Relaxed structures from a DFT study of an adlayer of CH on Mo/N-terminated β-Mo2N(001)

They can include metastable forms and reference structures, such as a clean host or a free molecule. Learned potentials proposed many of the starting structures, and made any amorphous part.

A slab (CHMo72N36), relaxed in rev-vdW-DF2 with the first 72 atoms held:
110
Lattice="12.0037 0 0 -3.0009 9.0027 0 0 0 27.5" pbc="T T F"
Mo 1.511 1.5 6
Mo 7.512 1.5 6
Mo -1.49 4.501 6
Mo 4.511 4.501 6
Mo 1.51 7.502 6
Mo 7.512 7.502 6
N 0.01 0 6.094
N 6.012 0 6.094
N 3.011 3.001 6.094
N 9.013 3.001 6.094
N 0.01 6.002 6.094
N 6.012 6.002 6.094
Mo 4.511 1.5 6.189
Mo 10.513 1.5 6.189
Mo 1.511 4.501 6.189
Mo 7.512 4.501 6.189
Mo -1.49 7.502 6.189
Mo 4.511 7.502 6.189
Mo 3.011 0 7.997
Mo 9.013 0 7.997
Mo 0.01 3.001 7.997
Mo 6.012 3.001 7.997
Mo 3.011 6.002 7.997
Mo 9.013 6.002 7.997
N 1.511 1.5 8.091
N 7.512 1.5 8.091
N -1.49 4.501 8.091
N 4.511 4.501 8.091
N 1.51 7.502 8.091
N 7.512 7.502 8.091
Mo 0.01 0 8.185
Mo 6.012 0 8.185
Mo 3.011 3.001 8.185
Mo 9.013 3.001 8.185
Mo 0.01 6.002 8.185
Mo 6.012 6.002 8.185
Mo 4.511 1.5 9.993
Mo 10.513 1.5 9.993
Mo 1.511 4.501 9.993
Mo 7.512 4.501 9.993
Mo -1.49 7.502 9.993
Mo 4.511 7.502 9.993
N 3.011 0 10.088
N 9.013 0 10.088
N 0.01 3.001 10.088
N 6.012 3.001 10.088
N 3.011 6.002 10.088
N 9.013 6.002 10.088
Mo 1.511 1.5 10.182
Mo 7.512 1.5 10.182
Mo -1.49 4.501 10.182
Mo 4.511 4.501 10.182
Mo 1.51 7.502 10.182
Mo 7.512 7.502 10.182
Mo 0.01 0 11.99
Mo 6.012 0 11.99
Mo 3.011 3.001 11.99
Mo 9.013 3.001 11.99
Mo 0.01 6.002 11.99
Mo 6.012 6.002 11.99
N 4.511 1.5 12.084
N 10.513 1.5 12.084
N 1.511 4.501 12.084
N 7.512 4.501 12.084
N -1.49 7.502 12.084
N 4.511 7.502 12.084
Mo 3.011 0 12.178
Mo 9.013 0 12.178
Mo 0.01 3.001 12.178
Mo 6.012 3.001 12.178
Mo 3.011 6.002 12.178
Mo 9.013 6.002 12.178
N -0.003 0.021 14.052
N 3.024 2.989 14.081
N 9.014 3.009 14.059
N -0.001 6.012 14.081
N 6.011 5.994 14.059
N 3.026 8.982 14.052
Mo 1.509 1.517 14.167
Mo 4.522 1.477 14.244
Mo 7.525 1.492 14.151
Mo 10.457 1.458 14.244
Mo -1.49 4.512 14.175
Mo 1.511 4.503 14.186
Mo 4.509 4.492 14.175
Mo -1.503 7.526 14.245
Mo 1.513 7.485 14.167
Mo 4.567 7.547 14.244
Mo 7.5 7.51 14.152
Mo 7.512 4.503 14.274
Mo 3.01 0.001 15.989
Mo 6.01 0.011 16.048
Mo 9.013 0.002 15.994
Mo 6.001 2.979 15.991
Mo 9.023 6.024 15.992
Mo -2.993 8.995 16.049
Mo 9.007 2.995 16.058
Mo 0.1 3.101 16.069
Mo 2.899 3.104 16.084
Mo 0.119 5.899 16.085
Mo 2.92 5.903 16.069
Mo 6.015 6.011 16.058
N 1.505 1.454 16.322
N 7.522 1.488 16.333
N 4.568 4.487 16.323
N 10.455 4.516 16.325
N 1.513 7.55 16.323
N 7.5 7.516 16.334
C 1.51 4.502 17.077
H 1.509 4.503 18.194

A slab (CHMo72N36), relaxed in rev-vdW-DF2 with the first 72 atoms held:
110
Lattice="12.0037 0 0 -3.0009 9.0027 0 0 0 27.5" pbc="T T F"
Mo 1.511 1.5 6
Mo 7.512 1.5 6
Mo -1.49 4.501 6
Mo 4.511 4.501 6
Mo 1.51 7.502 6
Mo 7.512 7.502 6
N 0.01 0 6.094
N 6.012 0 6.094
N 3.011 3.001 6.094
N 9.013 3.001 6.094
N 0.01 6.002 6.094
N 6.012 6.002 6.094
Mo 4.511 1.5 6.189
Mo 10.513 1.5 6.189
Mo 1.511 4.501 6.189
Mo 7.512 4.501 6.189
Mo -1.49 7.502 6.189
Mo 4.511 7.502 6.189
Mo 3.011 0 7.997
Mo 9.013 0 7.997
Mo 0.01 3.001 7.997
Mo 6.012 3.001 7.997
Mo 3.011 6.002 7.997
Mo 9.013 6.002 7.997
N 1.511 1.5 8.091
N 7.512 1.5 8.091
N -1.49 4.501 8.091
N 4.511 4.501 8.091
N 1.51 7.502 8.091
N 7.512 7.502 8.091
Mo 0.01 0 8.185
Mo 6.012 0 8.185
Mo 3.011 3.001 8.185
Mo 9.013 3.001 8.185
Mo 0.01 6.002 8.185
Mo 6.012 6.002 8.185
Mo 4.511 1.5 9.993
Mo 10.513 1.5 9.993
Mo 1.511 4.501 9.993
Mo 7.512 4.501 9.993
Mo -1.49 7.502 9.993
Mo 4.511 7.502 9.993
N 3.011 0 10.088
N 9.013 0 10.088
N 0.01 3.001 10.088
N 6.012 3.001 10.088
N 3.011 6.002 10.088
N 9.013 6.002 10.088
Mo 1.511 1.5 10.182
Mo 7.512 1.5 10.182
Mo -1.49 4.501 10.182
Mo 4.511 4.501 10.182
Mo 1.51 7.502 10.182
Mo 7.512 7.502 10.182
Mo 0.01 0 11.99
Mo 6.012 0 11.99
Mo 3.011 3.001 11.99
Mo 9.013 3.001 11.99
Mo 0.01 6.002 11.99
Mo 6.012 6.002 11.99
N 4.511 1.5 12.084
N 10.513 1.5 12.084
N 1.511 4.501 12.084
N 7.512 4.501 12.084
N -1.49 7.502 12.084
N 4.511 7.502 12.084
Mo 3.011 0 12.178
Mo 9.013 0 12.178
Mo 0.01 3.001 12.178
Mo 6.012 3.001 12.178
Mo 3.011 6.002 12.178
Mo 9.013 6.002 12.178
N 9.013 3.006 14.048
N 6.016 0.004 14.051
Mo 1.511 1.506 14.124
Mo 7.479 1.545 14.092
N 3.005 3.001 14.053
Mo -1.494 4.493 14.145
Mo 4.483 4.515 14.149
N 0.01 6.006 14.063
N 6.017 6.014 14.098
N 8.995 8.986 14.064
Mo 1.503 7.507 14.163
Mo 4.517 1.5 14.255
Mo 10.541 1.504 14.256
Mo 1.515 4.505 14.264
Mo 7.511 4.515 14.273
Mo -1.478 7.511 14.263
Mo 4.505 7.484 14.267
Mo 7.497 7.535 14.265
Mo 3.011 0.004 15.972
Mo 0.02 2.997 15.967
Mo 6.014 2.983 15.975
Mo 9.024 2.965 16.041
Mo 2.989 5.995 15.976
Mo 9.052 5.972 15.992
Mo 5.96 8.939 16.027
Mo 3 8.994 16.043
Mo 0.084 0.038 16.071
Mo 3.04 3.002 16.052
Mo 5.953 5.897 16.114
Mo 0.006 6.011 16.058
N 1.553 1.528 16.307
N 7.501 1.497 16.292
N -1.472 4.47 16.319
N 1.506 7.501 16.333
N 4.487 4.481 16.364
N 7.709 7.567 16.561
C 6.575 7.497 17.425
H 6.769 7.474 18.506

A slab (C4H4Mo72N36), relaxed in rev-vdW-DF2 with the first 72 atoms held:
116
Lattice="12.0037 0 0 -3.0009 9.0027 0 0 0 27.5" pbc="T T F"
Mo 1.511 1.5 6
Mo 7.512 1.5 6
Mo -1.49 4.501 6
Mo 4.511 4.501 6
Mo 1.51 7.502 6
Mo 7.512 7.502 6
N 0.01 0 6.094
N 6.012 0 6.094
N 3.011 3.001 6.094
N 9.013 3.001 6.094
N 0.01 6.002 6.094
N 6.012 6.002 6.094
Mo 4.511 1.5 6.189
Mo 10.513 1.5 6.189
Mo 1.511 4.501 6.189
Mo 7.512 4.501 6.189
Mo -1.49 7.502 6.189
Mo 4.511 7.502 6.189
Mo 3.011 0 7.997
Mo 9.013 0 7.997
Mo 0.01 3.001 7.997
Mo 6.012 3.001 7.997
Mo 3.011 6.002 7.997
Mo 9.013 6.002 7.997
N 1.511 1.5 8.091
N 7.512 1.5 8.091
N -1.49 4.501 8.091
N 4.511 4.501 8.091
N 1.51 7.502 8.091
N 7.512 7.502 8.091
Mo 0.01 0 8.185
Mo 6.012 0 8.185
Mo 3.011 3.001 8.185
Mo 9.013 3.001 8.185
Mo 0.01 6.002 8.185
Mo 6.012 6.002 8.185
Mo 4.511 1.5 9.993
Mo 10.513 1.5 9.993
Mo 1.511 4.501 9.993
Mo 7.512 4.501 9.993
Mo -1.49 7.502 9.993
Mo 4.511 7.502 9.993
N 3.011 0 10.088
N 9.013 0 10.088
N 0.01 3.001 10.088
N 6.012 3.001 10.088
N 3.011 6.002 10.088
N 9.013 6.002 10.088
Mo 1.511 1.5 10.182
Mo 7.512 1.5 10.182
Mo -1.49 4.501 10.182
Mo 4.511 4.501 10.182
Mo 1.51 7.502 10.182
Mo 7.512 7.502 10.182
Mo 0.01 0 11.99
Mo 6.012 0 11.99
Mo 3.011 3.001 11.99
Mo 9.013 3.001 11.99
Mo 0.01 6.002 11.99
Mo 6.012 6.002 11.99
N 4.511 1.5 12.084
N 10.513 1.5 12.084
N 1.511 4.501 12.084
N 7.512 4.501 12.084
N -1.49 7.502 12.084
N 4.511 7.502 12.084
Mo 3.011 0 12.178
Mo 9.013 0 12.178
Mo 0.01 3.001 12.178
Mo 6.012 3.001 12.178
Mo 3.011 6.002 12.178
Mo 9.013 6.002 12.178
N 0.006 0.006 14.095
N 3.021 2.988 14.07
N 9.003 3.014 14.07
N 0.014 5.996 14.095
N 6.018 6.009 14.08
N 3.005 8.996 14.08
Mo 1.486 1.514 14.186
Mo 7.505 1.496 14.176
Mo 10.541 1.508 14.155
Mo 4.598 1.574 14.177
Mo 7.426 4.429 14.178
Mo -1.465 4.488 14.187
Mo 1.483 4.495 14.155
Mo 4.52 4.505 14.176
Mo -1.49 7.503 14.18
Mo 1.538 7.468 14.196
Mo 4.512 7.503 14.179
Mo 7.485 7.537 14.196
Mo 9.164 2.846 16.05
Mo 6.012 3.002 15.984
Mo 2.859 3.157 16.05
Mo -0.094 6.099 16.127
Mo 5.86 6.113 16.079
Mo 9.129 6.12 16.062
Mo -2.886 8.905 16.127
Mo -0.107 8.884 16.063
Mo 3.162 8.892 16.08
Mo 0.01 3.001 16.172
Mo 3.043 6.056 16.184
Mo 5.977 8.947 16.183
N 1.574 1.505 16.343
N 7.478 1.555 16.336
N 4.545 4.447 16.336
N 10.45 4.498 16.343
N 7.509 7.431 16.348
N 1.514 7.574 16.349
C 10.563 1.409 16.793
C 1.46 4.593 16.796
C -1.49 7.502 17.073
C 4.51 7.502 17.066
H 10.657 1.246 17.903
H 1.364 4.748 17.907
H -1.491 7.501 18.19
H 4.509 7.5 18.185

A slab (C4H4Mo72N36), relaxed in rev-vdW-DF2 with the first 72 atoms held:
116
Lattice="12.0037 0 0 -3.0009 9.0027 0 0 0 27.5" pbc="T T F"
Mo 1.511 1.5 6
Mo 7.512 1.5 6
Mo -1.49 4.501 6
Mo 4.511 4.501 6
Mo 1.51 7.502 6
Mo 7.512 7.502 6
N 0.01 0 6.094
N 6.012 0 6.094
N 3.011 3.001 6.094
N 9.013 3.001 6.094
N 0.01 6.002 6.094
N 6.012 6.002 6.094
Mo 4.511 1.5 6.189
Mo 10.513 1.5 6.189
Mo 1.511 4.501 6.189
Mo 7.512 4.501 6.189
Mo -1.49 7.502 6.189
Mo 4.511 7.502 6.189
Mo 3.011 0 7.997
Mo 9.013 0 7.997
Mo 0.01 3.001 7.997
Mo 6.012 3.001 7.997
Mo 3.011 6.002 7.997
Mo 9.013 6.002 7.997
N 1.511 1.5 8.091
N 7.512 1.5 8.091
N -1.49 4.501 8.091
N 4.511 4.501 8.091
N 1.51 7.502 8.091
N 7.512 7.502 8.091
Mo 0.01 0 8.185
Mo 6.012 0 8.185
Mo 3.011 3.001 8.185
Mo 9.013 3.001 8.185
Mo 0.01 6.002 8.185
Mo 6.012 6.002 8.185
Mo 4.511 1.5 9.993
Mo 10.513 1.5 9.993
Mo 1.511 4.501 9.993
Mo 7.512 4.501 9.993
Mo -1.49 7.502 9.993
Mo 4.511 7.502 9.993
N 3.011 0 10.088
N 9.013 0 10.088
N 0.01 3.001 10.088
N 6.012 3.001 10.088
N 3.011 6.002 10.088
N 9.013 6.002 10.088
Mo 1.511 1.5 10.182
Mo 7.512 1.5 10.182
Mo -1.49 4.501 10.182
Mo 4.511 4.501 10.182
Mo 1.51 7.502 10.182
Mo 7.512 7.502 10.182
Mo 0.01 0 11.99
Mo 6.012 0 11.99
Mo 3.011 3.001 11.99
Mo 9.013 3.001 11.99
Mo 0.01 6.002 11.99
Mo 6.012 6.002 11.99
N 4.511 1.5 12.084
N 10.513 1.5 12.084
N 1.511 4.501 12.084
N 7.512 4.501 12.084
N -1.49 7.502 12.084
N 4.511 7.502 12.084
Mo 3.011 0 12.178
Mo 9.013 0 12.178
Mo 0.01 3.001 12.178
Mo 6.012 3.001 12.178
Mo 3.011 6.002 12.178
Mo 9.013 6.002 12.178
N 0.006 0.003 14.074
N 3.023 2.986 14.089
N 9.025 3.001 14.081
N 0.012 6 14.1
N 6.013 5.988 14.079
Mo -1.449 7.517 14.149
N 3.027 8.98 14.066
Mo 10.436 1.424 14.177
Mo 1.539 1.481 14.182
Mo 4.5 1.498 14.173
Mo 7.52 1.506 14.173
Mo 1.508 4.496 14.177
Mo 4.541 4.464 14.189
Mo 7.495 4.474 14.179
Mo 10.493 4.527 14.201
Mo 1.494 7.505 14.191
Mo 7.503 7.503 14.181
Mo 4.603 7.568 14.177
Mo 5.877 0.142 16.046
Mo 6.001 8.992 15.984
Mo 0.125 3.121 16.062
Mo 2.878 3.128 16.119
Mo 8.868 3.11 16.082
Mo 0.081 5.935 16.132
Mo 2.89 5.885 16.065
Mo 6.168 5.889 16.077
Mo -2.83 8.839 16.055
Mo 6.074 3.071 16.178
Mo 9.005 5.964 16.185
Mo -0.02 8.948 16.169
N 7.549 1.449 16.336
N 1.458 1.492 16.333
N 4.52 4.564 16.339
N 7.48 7.559 16.34
N 10.515 4.426 16.352
N 1.578 7.503 16.351
C 4.45 1.581 16.68
C -1.457 7.402 16.896
C 1.493 4.517 17.076
C 7.541 4.521 17.066
H 4.28 1.807 17.771
H -1.426 7.298 18.014
H 1.471 4.531 18.192
H 7.572 4.558 18.184

A slab (C4H4Mo72N36), relaxed in rev-vdW-DF2 with the first 72 atoms held:
116
Lattice="12.0037 0 0 -3.0009 9.0027 0 0 0 27.5" pbc="T T F"
Mo 1.511 1.5 6
Mo 7.512 1.5 6
Mo -1.49 4.501 6
Mo 4.511 4.501 6
Mo 1.51 7.502 6
Mo 7.512 7.502 6
N 0.01 0 6.094
N 6.012 0 6.094
N 3.011 3.001 6.094
N 9.013 3.001 6.094
N 0.01 6.002 6.094
N 6.012 6.002 6.094
Mo 4.511 1.5 6.189
Mo 10.513 1.5 6.189
Mo 1.511 4.501 6.189
Mo 7.512 4.501 6.189
Mo -1.49 7.502 6.189
Mo 4.511 7.502 6.189
Mo 3.011 0 7.997
Mo 9.013 0 7.997
Mo 0.01 3.001 7.997
Mo 6.012 3.001 7.997
Mo 3.011 6.002 7.997
Mo 9.013 6.002 7.997
N 1.511 1.5 8.091
N 7.512 1.5 8.091
N -1.49 4.501 8.091
N 4.511 4.501 8.091
N 1.51 7.502 8.091
N 7.512 7.502 8.091
Mo 0.01 0 8.185
Mo 6.012 0 8.185
Mo 3.011 3.001 8.185
Mo 9.013 3.001 8.185
Mo 0.01 6.002 8.185
Mo 6.012 6.002 8.185
Mo 4.511 1.5 9.993
Mo 10.513 1.5 9.993
Mo 1.511 4.501 9.993
Mo 7.512 4.501 9.993
Mo -1.49 7.502 9.993
Mo 4.511 7.502 9.993
N 3.011 0 10.088
N 9.013 0 10.088
N 0.01 3.001 10.088
N 6.012 3.001 10.088
N 3.011 6.002 10.088
N 9.013 6.002 10.088
Mo 1.511 1.5 10.182
Mo 7.512 1.5 10.182
Mo -1.49 4.501 10.182
Mo 4.511 4.501 10.182
Mo 1.51 7.502 10.182
Mo 7.512 7.502 10.182
Mo 0.01 0 11.99
Mo 6.012 0 11.99
Mo 3.011 3.001 11.99
Mo 9.013 3.001 11.99
Mo 0.01 6.002 11.99
Mo 6.012 6.002 11.99
N 4.511 1.5 12.084
N 10.513 1.5 12.084
N 1.511 4.501 12.084
N 7.512 4.501 12.084
N -1.49 7.502 12.084
N 4.511 7.502 12.084
Mo 3.011 0 12.178
Mo 9.013 0 12.178
Mo 0.01 3.001 12.178
Mo 6.012 3.001 12.178
Mo 3.011 6.002 12.178
Mo 9.013 6.002 12.178
N 6 0.006 14.08
N 3.002 3.017 14.083
N 9.02 2.989 14.07
N -0.009 6.024 14.074
N 6.007 5.991 14.099
Mo 4.549 7.524 14.143
N 9.003 8.997 14.056
Mo 4.441 1.449 14.178
Mo 1.526 1.517 14.177
Mo 7.552 1.479 14.171
Mo 10.517 1.498 14.192
Mo -1.473 4.476 14.161
Mo 1.48 4.496 14.177
Mo 4.507 4.508 14.183
Mo 7.499 4.483 14.188
Mo 1.475 7.53 14.199
Mo 7.474 7.514 14.194
Mo -1.422 7.595 14.222
Mo -0.002 0.025 16.048
Mo 8.904 5.912 16.048
Mo 0.122 3.086 16.079
Mo 2.878 3.087 16.105
Mo 6.127 3.115 16.146
Mo 8.884 3.126 16.077
Mo 0.142 5.9 16.083
Mo 6.093 5.968 16.128
Mo 3.117 8.892 16.092
Mo 5.912 8.892 16.076
Mo -0.042 8.958 16.09
Mo 2.974 5.957 16.182
N 7.58 1.487 16.321
N -1.485 4.513 16.285
N 4.522 4.488 16.331
N 1.461 1.469 16.365
C 4.539 1.524 16.449
N 1.453 7.526 16.374
N 7.57 7.549 16.369
C 4.478 7.42 16.899
C 1.555 4.522 17.058
C 7.503 4.544 17.081
H 4.538 1.545 17.568
H 4.444 7.243 18.007
H 1.606 4.597 18.172
H 7.501 4.593 18.197

A slab (C4H4Mo72N36), relaxed in rev-vdW-DF2 with the first 72 atoms held:
116
Lattice="12.0037 0 0 -3.0009 9.0027 0 0 0 27.5" pbc="T T F"
Mo 1.511 1.5 6
Mo 7.512 1.5 6
Mo -1.49 4.501 6
Mo 4.511 4.501 6
Mo 1.51 7.502 6
Mo 7.512 7.502 6
N 0.01 0 6.094
N 6.012 0 6.094
N 3.011 3.001 6.094
N 9.013 3.001 6.094
N 0.01 6.002 6.094
N 6.012 6.002 6.094
Mo 4.511 1.5 6.189
Mo 10.513 1.5 6.189
Mo 1.511 4.501 6.189
Mo 7.512 4.501 6.189
Mo -1.49 7.502 6.189
Mo 4.511 7.502 6.189
Mo 3.011 0 7.997
Mo 9.013 0 7.997
Mo 0.01 3.001 7.997
Mo 6.012 3.001 7.997
Mo 3.011 6.002 7.997
Mo 9.013 6.002 7.997
N 1.511 1.5 8.091
N 7.512 1.5 8.091
N -1.49 4.501 8.091
N 4.511 4.501 8.091
N 1.51 7.502 8.091
N 7.512 7.502 8.091
Mo 0.01 0 8.185
Mo 6.012 0 8.185
Mo 3.011 3.001 8.185
Mo 9.013 3.001 8.185
Mo 0.01 6.002 8.185
Mo 6.012 6.002 8.185
Mo 4.511 1.5 9.993
Mo 10.513 1.5 9.993
Mo 1.511 4.501 9.993
Mo 7.512 4.501 9.993
Mo -1.49 7.502 9.993
Mo 4.511 7.502 9.993
N 3.011 0 10.088
N 9.013 0 10.088
N 0.01 3.001 10.088
N 6.012 3.001 10.088
N 3.011 6.002 10.088
N 9.013 6.002 10.088
Mo 1.511 1.5 10.182
Mo 7.512 1.5 10.182
Mo -1.49 4.501 10.182
Mo 4.511 4.501 10.182
Mo 1.51 7.502 10.182
Mo 7.512 7.502 10.182
Mo 0.01 0 11.99
Mo 6.012 0 11.99
Mo 3.011 3.001 11.99
Mo 9.013 3.001 11.99
Mo 0.01 6.002 11.99
Mo 6.012 6.002 11.99
N 4.511 1.5 12.084
N 10.513 1.5 12.084
N 1.511 4.501 12.084
N 7.512 4.501 12.084
N -1.49 7.502 12.084
N 4.511 7.502 12.084
Mo 3.011 0 12.179
Mo 9.013 0 12.179
Mo 0.01 3.001 12.179
Mo 6.012 3.001 12.179
Mo 3.011 6.002 12.179
Mo 9.013 6.002 12.179
N 3.018 3.007 14.077
N 9.02 3.007 14.077
N 0.01 6.002 14.105
N 6.011 6.002 14.105
N -2.999 8.997 14.077
N 3.003 8.997 14.077
Mo 1.51 1.501 14.176
Mo 4.511 1.5 14.151
Mo 7.512 1.501 14.176
Mo 10.513 1.501 14.151
Mo -1.454 4.468 14.21
Mo 1.45 4.451 14.166
Mo 4.548 4.468 14.21
Mo 7.452 4.451 14.166
Mo 1.472 7.537 14.209
Mo 7.474 7.537 14.209
Mo -1.431 7.552 14.166
Mo 4.571 7.552 14.166
Mo 0.121 3.122 16.08
Mo 2.857 3.139 16.072
Mo 6.123 3.122 16.08
Mo 8.859 3.139 16.072
Mo 0.01 6.001 16.142
Mo 6.012 6.001 16.142
Mo -2.838 8.865 16.071
Mo -0.102 8.883 16.081
Mo 3.164 8.865 16.071
Mo 5.9 8.883 16.081
Mo 3.011 6.002 16.192
Mo 9.012 6.002 16.192
N 1.51 1.501 16.317
N 7.512 1.501 16.317
N 4.515 4.422 16.367
N 10.517 4.422 16.367
N 1.506 7.582 16.367
N 7.508 7.582 16.366
C 1.537 4.617 16.999
C 7.539 4.617 16.999
C -1.518 7.387 16.998
C 4.484 7.387 16.998
H 1.568 4.745 18.113
H 7.57 4.746 18.113
H -1.549 7.259 18.112
H 4.453 7.259 18.112

A slab (C6H6Mo72N36), relaxed in rev-vdW-DF2 with the first 72 atoms held:
120
Lattice="12.0037 0 0 -3.0009 9.0027 0 0 0 27.5" pbc="T T F"
Mo 1.511 1.5 6
Mo 7.512 1.5 6
Mo -1.49 4.501 6
Mo 4.511 4.501 6
Mo 1.51 7.502 6
Mo 7.512 7.502 6
N 0.01 0 6.094
N 6.012 0 6.094
N 3.011 3.001 6.094
N 9.013 3.001 6.094
N 0.01 6.002 6.094
N 6.012 6.002 6.094
Mo 4.511 1.5 6.189
Mo 10.513 1.5 6.189
Mo 1.511 4.501 6.189
Mo 7.512 4.501 6.189
Mo -1.49 7.502 6.189
Mo 4.511 7.502 6.189
Mo 3.011 0 7.997
Mo 9.013 0 7.997
Mo 0.01 3.001 7.997
Mo 6.012 3.001 7.997
Mo 3.011 6.002 7.997
Mo 9.013 6.002 7.997
N 1.511 1.5 8.091
N 7.512 1.5 8.091
N -1.49 4.501 8.091
N 4.511 4.501 8.091
N 1.51 7.502 8.091
N 7.512 7.502 8.091
Mo 0.01 0 8.185
Mo 6.012 0 8.185
Mo 3.011 3.001 8.185
Mo 9.013 3.001 8.185
Mo 0.01 6.002 8.185
Mo 6.012 6.002 8.185
Mo 4.511 1.5 9.993
Mo 10.513 1.5 9.993
Mo 1.511 4.501 9.993
Mo 7.512 4.501 9.993
Mo -1.49 7.502 9.993
Mo 4.511 7.502 9.993
N 3.011 0 10.088
N 9.013 0 10.088
N 0.01 3.001 10.088
N 6.012 3.001 10.088
N 3.011 6.002 10.088
N 9.013 6.002 10.088
Mo 1.511 1.5 10.182
Mo 7.512 1.5 10.182
Mo -1.49 4.501 10.182
Mo 4.511 4.501 10.182
Mo 1.51 7.502 10.182
Mo 7.512 7.502 10.182
Mo 0.01 0 11.99
Mo 6.012 0 11.99
Mo 3.011 3.001 11.99
Mo 9.013 3.001 11.99
Mo 0.01 6.002 11.99
Mo 6.012 6.002 11.99
N 4.511 1.5 12.084
N 10.513 1.5 12.084
N 1.511 4.501 12.084
N 7.512 4.501 12.084
N -1.49 7.502 12.084
N 4.511 7.502 12.084
Mo 3.011 0 12.178
Mo 9.013 0 12.178
Mo 0.01 3.001 12.178
Mo 6.012 3.001 12.178
Mo 3.011 6.002 12.178
Mo 9.013 6.002 12.178
N 0.01 0 14.094
N 6.012 0 14.094
N 3.005 2.998 14.079
N 9.006 2.998 14.079
N 0.016 6.004 14.079
N 6.018 6.004 14.079
Mo 1.476 1.532 14.196
Mo 4.58 1.547 14.157
Mo 7.478 1.532 14.196
Mo 10.581 1.547 14.157
Mo -1.49 4.501 14.185
Mo 1.51 4.501 14.207
Mo 4.512 4.501 14.185
Mo 7.512 4.501 14.207
Mo -1.56 7.455 14.157
Mo 1.544 7.471 14.195
Mo 4.442 7.455 14.157
Mo 7.546 7.471 14.195
Mo 0.01 0.001 16.124
Mo 6.012 0.001 16.124
Mo 3.177 2.85 16.099
Mo 9.178 2.849 16.099
Mo -0.156 6.153 16.098
Mo 5.846 6.153 16.098
Mo 3.011 0 16.166
Mo 9.014 0 16.166
Mo -0.118 2.852 16.152
Mo 5.884 2.852 16.152
Mo 3.139 6.151 16.152
Mo 9.141 6.151 16.152
N -1.491 4.501 16.343
N 4.511 4.501 16.343
N 1.508 1.54 16.359
N 7.509 1.54 16.359
C 1.511 4.501 16.357
C 7.512 4.501 16.357
N 1.514 7.463 16.358
N 7.515 7.464 16.357
C 4.476 1.383 17.007
C 10.479 1.383 17.008
C -1.455 7.62 17.007
C 4.547 7.62 17.006
H 1.511 4.502 17.471
H 7.514 4.502 17.471
H 4.404 1.242 18.116
H 10.407 1.243 18.116
H -1.382 7.764 18.115
H 4.62 7.765 18.114

A slab (C7H7Mo72N36), relaxed in rev-vdW-DF2 with the first 72 atoms held:
122
Lattice="12.0037 0 0 -3.0009 9.0027 0 0 0 27.5" pbc="T T F"
Mo 1.511 1.5 6
Mo 7.512 1.5 6
Mo -1.49 4.501 6
Mo 4.511 4.501 6
Mo 1.51 7.502 6
Mo 7.512 7.502 6
N 0.01 0 6.094
N 6.012 0 6.094
N 3.011 3.001 6.094
N 9.013 3.001 6.094
N 0.01 6.002 6.094
N 6.012 6.002 6.094
Mo 4.511 1.5 6.189
Mo 10.513 1.5 6.189
Mo 1.511 4.501 6.189
Mo 7.512 4.501 6.189
Mo -1.49 7.502 6.189
Mo 4.511 7.502 6.189
Mo 3.011 0 7.997
Mo 9.013 0 7.997
Mo 0.01 3.001 7.997
Mo 6.012 3.001 7.997
Mo 3.011 6.002 7.997
Mo 9.013 6.002 7.997
N 1.511 1.5 8.091
N 7.512 1.5 8.091
N -1.49 4.501 8.091
N 4.511 4.501 8.091
N 1.51 7.502 8.091
N 7.512 7.502 8.091
Mo 0.01 0 8.185
Mo 6.012 0 8.185
Mo 3.011 3.001 8.185
Mo 9.013 3.001 8.185
Mo 0.01 6.002 8.185
Mo 6.012 6.002 8.185
Mo 4.511 1.5 9.993
Mo 10.513 1.5 9.993
Mo 1.511 4.501 9.993
Mo 7.512 4.501 9.993
Mo -1.49 7.502 9.993
Mo 4.511 7.502 9.993
N 3.011 0 10.088
N 9.013 0 10.088
N 0.01 3.001 10.088
N 6.012 3.001 10.088
N 3.011 6.002 10.088
N 9.013 6.002 10.088
Mo 1.511 1.5 10.182
Mo 7.512 1.5 10.182
Mo -1.49 4.501 10.182
Mo 4.511 4.501 10.182
Mo 1.51 7.502 10.182
Mo 7.512 7.502 10.182
Mo 0.01 0 11.99
Mo 6.012 0 11.99
Mo 3.011 3.001 11.99
Mo 9.013 3.001 11.99
Mo 0.01 6.002 11.99
Mo 6.012 6.002 11.99
N 4.511 1.5 12.084
N 10.513 1.5 12.084
N 1.511 4.501 12.084
N 7.512 4.501 12.084
N -1.49 7.502 12.084
N 4.511 7.502 12.084
Mo 3.011 0 12.179
Mo 9.013 0 12.179
Mo 0.01 3.001 12.179
Mo 6.012 3.001 12.179
Mo 3.011 6.002 12.179
Mo 9.013 6.002 12.179
N -0.004 0.016 14.074
N 6.02 0.009 14.069
Mo 4.529 1.508 14.148
N 3.001 3 14.075
N 9.023 3.031 14.067
N 0.016 6.006 14.088
N 6.017 6.002 14.069
Mo 7.491 7.532 14.122
Mo 1.478 1.52 14.181
Mo 7.489 1.519 14.153
Mo 10.561 1.551 14.216
Mo 1.471 4.441 14.207
Mo -1.481 4.514 14.203
Mo 4.532 4.487 14.152
Mo 7.505 4.526 14.206
Mo -1.497 7.454 14.166
Mo 1.5 7.52 14.159
Mo 4.518 7.513 14.154
Mo 3.152 2.806 16.089
Mo 5.867 2.826 16.137
Mo 9.056 3.039 16.108
Mo 3.156 6.156 16.109
Mo 5.862 6.165 16.087
Mo -2.823 8.828 16.08
Mo 5.87 8.908 16.113
Mo 3.011 8.987 16.088
Mo -0.102 3.121 16.158
Mo -0.041 5.988 16.182
Mo 9.085 5.966 16.174
Mo 0.063 8.996 16.166
N 1.446 1.527 16.322
N 7.495 1.501 16.272
N 4.519 4.49 16.284
N 1.513 7.459 16.287
N 7.545 7.483 16.277
C 1.661 4.532 16.406
C 7.405 4.463 16.448
C 10.463 1.446 16.536
C -1.412 7.491 16.957
C 4.49 1.381 17.06
C 4.486 7.557 17.111
H 1.831 4.444 17.505
N -0.71 4.571 17.492
H 7.136 4.618 17.526
C 9.922 4.564 17.487
H 10.602 1.046 17.577
H -1.376 7.557 18.075
H 4.422 1.309 18.173
H 4.476 7.582 18.224
H 9.404 4.007 18.317
